Relaxed structures: P4mm PbTiO3(100) on Pnma CaSnO3(010)

2 cells of PbTiO3(100) on 1 of CaSnO3(010), with [01-1] along [001]; the film is strained by +2.0% and −4.6% in the plane and +1.1% along its normal. The learned potential PET-MAD placed the film on the substrate, for up to three pairs of terminations. DFT then relaxed up to 6 Å on each side of the interface, with the rest of the substrate held and the rest of the film rigid, and the same atoms of each slab alone.

The interface (10 Ca, 60 O, 10 Pb, 10 Sn and 10 Ti atoms), relaxed in r2SCAN+rVV10:
100
Lattice="5.5101 0 0 0 5.6828 0 0 0 51.2" pbc="T T F"
O 3.768 1.106 6.803
O 4.495 3.949 6.802
Sn 5.419 0.029 7.213
Sn 2.847 2.871 7.213
O 1.173 1.613 7.551
O 1.582 4.454 7.552
Ca 2.654 0.288 9.084
Ca 0.101 3.129 9.085
O 3.332 2.624 9.167
O 4.933 5.465 9.168
O 1.091 1.69 10.671
O 1.663 4.531 10.672
Sn 2.755 2.835 11.125
Sn 0 5.676 11.126
O 3.842 1.141 11.549
O 4.423 3.982 11.549
O 0.57 0.218 13.095
Ca 5.433 2.535 13.095
O 2.185 3.059 13.095
Ca 2.832 5.377 13.095
O 3.842 1.141 14.641
O 4.423 3.982 14.641
Sn 0 0 15.066
Sn 2.755 2.841 15.066
O 1.087 1.7 15.492
O 1.668 4.542 15.492
Ca 2.678 0.306 17.037
O 3.325 2.624 17.037
Ca 0.077 3.147 17.037
O 4.94 5.465 17.037
O 1.087 1.7 18.583
O 1.668 4.542 18.583
Sn 0 0 19.009
Sn 2.755 2.841 19.009
O 3.842 1.141 19.434
O 4.423 3.982 19.434
O 0.579 0.221 20.969
Ca 5.426 2.536 20.984
O 2.176 3.063 20.969
Ca 2.838 5.377 20.984
O 3.842 1.135 22.533
O 4.423 3.977 22.533
Sn 2.736 2.834 22.93
Sn 0.019 5.676 22.93
O 1.065 1.715 23.369
O 1.69 4.557 23.368
O 3.223 2.649 24.907
O 5.042 5.489 24.907
Ca 2.712 0.274 24.97
Ca 0.042 3.115 24.97
O 1.221 1.465 26.521
O 1.535 4.307 26.519
Ti 5.459 0.14 26.757
Ti 2.803 2.981 26.757
O 3.981 1.201 26.944
O 4.285 4.042 26.945
O 2.627 2.701 28.736
O 0.134 5.543 28.737
Pb 2.746 0.22 28.783
Pb 5.506 3.059 28.783
O 4.123 1.302 30.643
Ti 0.004 0.109 30.693
Ti 2.728 2.951 30.695
O 4.16 4.139 30.658
O 1.365 4.152 30.744
O 1.405 1.308 30.755
Pb 2.688 0.264 32.666
O 2.791 2.682 32.665
Pb 5.443 3.106 32.666
O 0.036 5.523 32.665
Ti 5.489 0.116 34.633
O 1.424 1.283 34.634
O 4.121 1.278 34.635
Ti 2.735 2.958 34.633
O 1.366 4.12 34.635
O 4.179 4.124 34.634
Pb 2.688 0.264 36.605
O 2.791 2.682 36.605
Pb 5.443 3.106 36.605
O 0.036 5.523 36.605
Ti 5.489 0.116 38.572
O 1.424 1.283 38.574
O 4.121 1.278 38.575
Ti 2.735 2.958 38.572
O 1.366 4.12 38.575
O 4.179 4.124 38.574
Pb 2.73 0.277 40.501
O 2.771 2.673 40.523
Pb 5.485 3.118 40.501
O 0.015 5.515 40.523
Ti 5.499 0.108 42.549
O 1.438 1.273 42.529
O 4.086 1.274 42.528
Ti 2.744 2.949 42.549
O 1.331 4.115 42.528
O 4.193 4.114 42.529
Pb 2.724 0.424 44.377
O 2.774 2.682 44.407
Pb 5.479 3.265 44.377
O 0.019 5.524 44.407

The strained slab of P4mm PbTiO3(100) alone (30 O, 10 Pb and 10 Ti atoms), relaxed in r2SCAN+rVV10:
50
Lattice="5.5101 0 0 0 5.6828 0 0 0 30.72" pbc="T T F"
O 4.131 1.287 6.549
O 1.375 4.128 6.548
O 1.382 1.286 6.55
O 4.137 4.128 6.551
Ti 5.509 0.091 6.681
Ti 2.753 2.932 6.681
Pb 2.749 0.16 8.358
Pb 5.504 3.002 8.358
O 2.758 2.713 8.5
O 0.004 5.555 8.5
Ti 5.498 0.118 10.506
O 1.401 1.296 10.485
O 4.126 1.3 10.469
Ti 2.743 2.959 10.506
O 1.37 4.141 10.469
O 4.155 4.137 10.484
Pb 2.688 0.259 12.435
O 2.791 2.676 12.434
Pb 5.443 3.1 12.435
O 0.036 5.518 12.434
Ti 5.489 0.111 14.402
O 1.424 1.277 14.403
O 4.121 1.273 14.404
Ti 2.734 2.952 14.402
O 1.366 4.114 14.404
O 4.179 4.119 14.403
Pb 2.688 0.259 16.374
O 2.791 2.676 16.374
Pb 5.443 3.1 16.374
O 0.036 5.518 16.374
Ti 5.489 0.111 18.341
O 1.424 1.277 18.343
O 4.121 1.273 18.344
Ti 2.734 2.952 18.341
O 1.366 4.114 18.344
O 4.179 4.119 18.343
Pb 2.73 0.271 20.27
O 2.77 2.668 20.292
Pb 5.485 3.113 20.27
O 0.015 5.509 20.292
Ti 5.498 0.102 22.318
O 1.438 1.267 22.298
O 4.086 1.268 22.297
Ti 2.743 2.944 22.318
O 1.331 4.11 22.297
O 4.192 4.109 22.298
Pb 2.723 0.418 24.146
Pb 5.479 3.26 24.146
O 2.774 2.677 24.176
O 0.019 5.518 24.176

The interface (10 Ca, 60 O, 10 Pb, 10 Sn and 10 Ti atoms), relaxed in r2SCAN+rVV10:
100
Lattice="5.5101 0 0 0 5.6828 0 0 0 51.2" pbc="T T F"
O 3.226 2.615 6.844
O 5.038 5.455 6.846
Ca 2.883 0.353 7.034
Ca 5.385 3.196 7.034
O 1.038 1.751 8.41
O 1.718 4.591 8.411
Sn 0.018 0.011 8.802
Sn 2.738 2.852 8.802
O 3.804 1.102 9.223
O 4.463 3.944 9.223
O 0.571 0.222 10.777
Ca 5.439 2.531 10.79
O 2.184 3.063 10.777
Ca 2.826 5.372 10.79
O 3.842 1.141 12.319
O 4.423 3.982 12.319
Sn 0 0 12.745
Sn 2.755 2.841 12.745
O 1.087 1.7 13.17
O 1.668 4.542 13.17
Ca 2.678 0.306 14.716
O 3.325 2.624 14.716
Ca 0.077 3.147 14.716
O 4.94 5.465 14.716
O 1.087 1.7 16.262
O 1.668 4.542 16.262
Sn 0 0 16.687
Sn 2.755 2.841 16.687
O 3.842 1.141 17.113
O 4.423 3.982 17.113
O 0.57 0.218 18.659
Ca 5.433 2.535 18.659
O 2.185 3.059 18.659
Ca 2.832 5.377 18.659
O 3.842 1.144 20.21
O 4.423 3.985 20.21
Sn 5.509 0.005 20.627
Sn 2.756 2.846 20.627
O 1.085 1.709 21.013
O 1.671 4.551 21.013
Ca 2.674 0.312 22.557
O 3.353 2.616 22.613
Ca 0.081 3.153 22.556
O 4.912 5.457 22.612
O 1.125 1.621 23.944
O 1.629 4.463 23.943
Sn 0.055 0.043 24.546
Sn 2.699 2.885 24.546
O 3.627 0.967 24.949
O 4.637 3.807 24.949
O 1.689 2.692 26.42
O 1.067 5.534 26.419
Ti 2.824 0.642 26.745
Ti 5.44 3.484 26.744
O 4.341 2.138 27.079
O 3.927 4.981 27.082
Pb 0.02 0.563 28.696
O 2.531 0.935 28.658
Pb 2.727 3.403 28.697
O 0.227 3.774 28.659
O 4.148 2.292 30.586
O 4.139 5.137 30.604
Ti 2.729 0.659 30.655
O 1.407 2.309 30.726
Ti 0.004 3.502 30.653
O 1.367 5.148 30.715
Pb 5.445 0.512 32.61
O 2.792 0.936 32.609
Pb 2.689 3.353 32.61
O 0.037 3.777 32.609
Ti 2.736 0.66 34.577
O 1.425 2.335 34.578
O 4.122 2.339 34.579
Ti 5.491 3.501 34.577
O 1.367 5.181 34.579
O 4.18 5.176 34.578
Pb 5.445 0.512 36.549
O 2.792 0.936 36.549
Pb 2.689 3.353 36.549
O 0.037 3.777 36.549
Ti 2.736 0.66 38.516
O 1.425 2.335 38.517
O 4.122 2.339 38.519
Ti 5.491 3.501 38.516
O 1.367 5.181 38.519
O 4.18 5.176 38.517
Pb 5.486 0.499 40.444
Pb 2.731 3.341 40.444
O 2.772 0.944 40.467
O 0.017 3.785 40.467
Ti 2.745 0.668 42.493
O 1.439 2.345 42.473
O 4.087 2.344 42.472
Ti 5.5 3.51 42.493
O 1.332 5.185 42.472
O 4.194 5.186 42.473
Pb 5.48 0.352 44.321
Pb 2.725 3.194 44.321
O 2.775 0.935 44.351
O 0.02 3.777 44.351

The interface (10 Ca, 60 O, 10 Pb, 10 Sn and 10 Ti atoms), relaxed in r2SCAN+rVV10:
100
Lattice="5.5101 0 0 0 5.6828 0 0 0 51.2" pbc="T T F"
O 3.226 2.615 6.857
O 5.038 5.455 6.859
Ca 2.883 0.353 7.047
Ca 5.385 3.196 7.048
O 1.038 1.751 8.423
O 1.718 4.591 8.424
Sn 0.018 0.011 8.816
Sn 2.738 2.852 8.815
O 3.804 1.102 9.236
O 4.463 3.944 9.236
O 0.571 0.222 10.79
Ca 5.439 2.531 10.803
O 2.184 3.063 10.79
Ca 2.826 5.372 10.803
O 3.842 1.141 12.332
O 4.423 3.982 12.332
Sn 0 0 12.758
Sn 2.755 2.841 12.758
O 1.087 1.7 13.183
O 1.668 4.542 13.183
Ca 2.678 0.306 14.729
O 3.325 2.624 14.729
Ca 0.077 3.147 14.729
O 4.94 5.465 14.729
O 1.087 1.7 16.275
O 1.668 4.542 16.275
Sn 0 0 16.701
Sn 2.755 2.841 16.701
O 3.842 1.141 17.126
O 4.423 3.982 17.126
O 0.57 0.218 18.672
Ca 5.433 2.535 18.672
O 2.185 3.059 18.672
Ca 2.832 5.377 18.672
O 3.842 1.139 20.213
O 4.423 3.98 20.213
Sn 2.749 2.838 20.636
Sn 0.005 5.679 20.636
O 1.085 1.698 21.073
O 1.671 4.54 21.072
Ca 2.694 0.292 22.627
O 3.292 2.633 22.598
Ca 0.06 3.132 22.627
O 4.973 5.473 22.598
O 1.121 1.668 24.23
O 1.634 4.509 24.23
Sn 5.493 0.016 24.574
Sn 2.772 2.857 24.574
O 3.798 1.086 24.819
O 4.466 3.927 24.819
Pb 2.786 0.128 26.731
O 2.582 2.707 26.665
Pb 5.474 2.97 26.731
O 0.178 5.55 26.665
Ti 0.026 0.084 28.627
O 4.118 1.272 28.564
Ti 2.72 2.925 28.626
O 4.156 4.112 28.57
O 1.402 1.295 28.721
O 1.361 4.138 28.718
Pb 2.747 0.229 30.606
O 2.816 2.676 30.596
Pb 5.465 3.07 30.605
O 5.476 5.518 30.596
Ti 5.488 0.107 32.554
O 1.423 1.274 32.555
O 4.12 1.269 32.556
Ti 2.733 2.949 32.554
O 1.365 4.11 32.556
O 4.178 4.115 32.555
Pb 2.687 0.255 34.526
O 2.79 2.673 34.526
Pb 5.442 3.097 34.526
O 0.035 5.514 34.526
Ti 5.488 0.107 36.493
O 1.423 1.274 36.495
O 4.12 1.269 36.496
Ti 2.733 2.949 36.493
O 1.365 4.11 36.496
O 4.178 4.115 36.495
Pb 2.687 0.255 38.466
O 2.79 2.673 38.465
Pb 5.442 3.097 38.466
O 0.035 5.514 38.465
Ti 5.494 0.11 40.392
O 1.402 1.286 40.407
O 4.122 1.291 40.422
Ti 2.739 2.951 40.392
O 1.367 4.132 40.422
O 4.157 4.128 40.407
O 2.756 2.707 42.392
O 0.001 5.548 42.392
Pb 2.75 0.174 42.528
Pb 5.505 3.016 42.528
Ti 5.507 0.089 44.215
Ti 2.752 2.931 44.215
O 1.384 1.283 44.355
O 4.131 1.285 44.355
O 1.376 4.126 44.355
O 4.139 4.124 44.355

The strained slab of P4mm PbTiO3(100) alone (30 O, 10 Pb and 10 Ti atoms), relaxed in r2SCAN+rVV10:
50
Lattice="5.5101 0 0 0 5.6828 0 0 0 30.72" pbc="T T F"
Pb 2.642 0.371 6.537
Pb 0.109 3.212 6.537
O 2.482 2.671 6.555
O 0.273 5.513 6.557
O 4.292 1.495 8.321
O 3.979 4.334 8.328
Ti 5.503 0.111 8.402
Ti 2.755 2.952 8.403
O 1.601 1.091 8.501
O 1.157 3.932 8.499
O 2.78 2.68 10.419
O 0.001 5.524 10.419
Pb 2.72 0.225 10.467
Pb 5.493 3.069 10.463
Ti 5.487 0.111 12.381
O 1.422 1.277 12.382
O 4.119 1.273 12.383
Ti 2.732 2.952 12.381
O 1.364 4.114 12.383
O 4.177 4.119 12.382
Pb 2.686 0.259 14.354
O 2.789 2.676 14.353
Pb 5.441 3.1 14.354
O 0.034 5.518 14.353
Ti 5.487 0.111 16.32
O 1.422 1.277 16.322
O 4.119 1.273 16.323
Ti 2.732 2.952 16.32
O 1.364 4.114 16.323
O 4.177 4.119 16.322
Pb 2.686 0.259 18.293
O 2.789 2.676 18.293
Pb 5.441 3.1 18.293
O 0.034 5.518 18.293
Ti 5.494 0.114 20.219
O 1.401 1.29 20.234
O 4.121 1.294 20.25
Ti 2.739 2.955 20.219
O 1.366 4.136 20.25
O 4.156 4.131 20.234
O 2.755 2.711 22.219
O 0 5.552 22.219
Pb 2.749 0.178 22.355
Pb 5.504 3.02 22.355
Ti 5.507 0.093 24.042
Ti 2.752 2.935 24.042
O 1.383 1.287 24.183
O 4.13 1.288 24.182
O 1.375 4.13 24.182
O 4.138 4.128 24.183
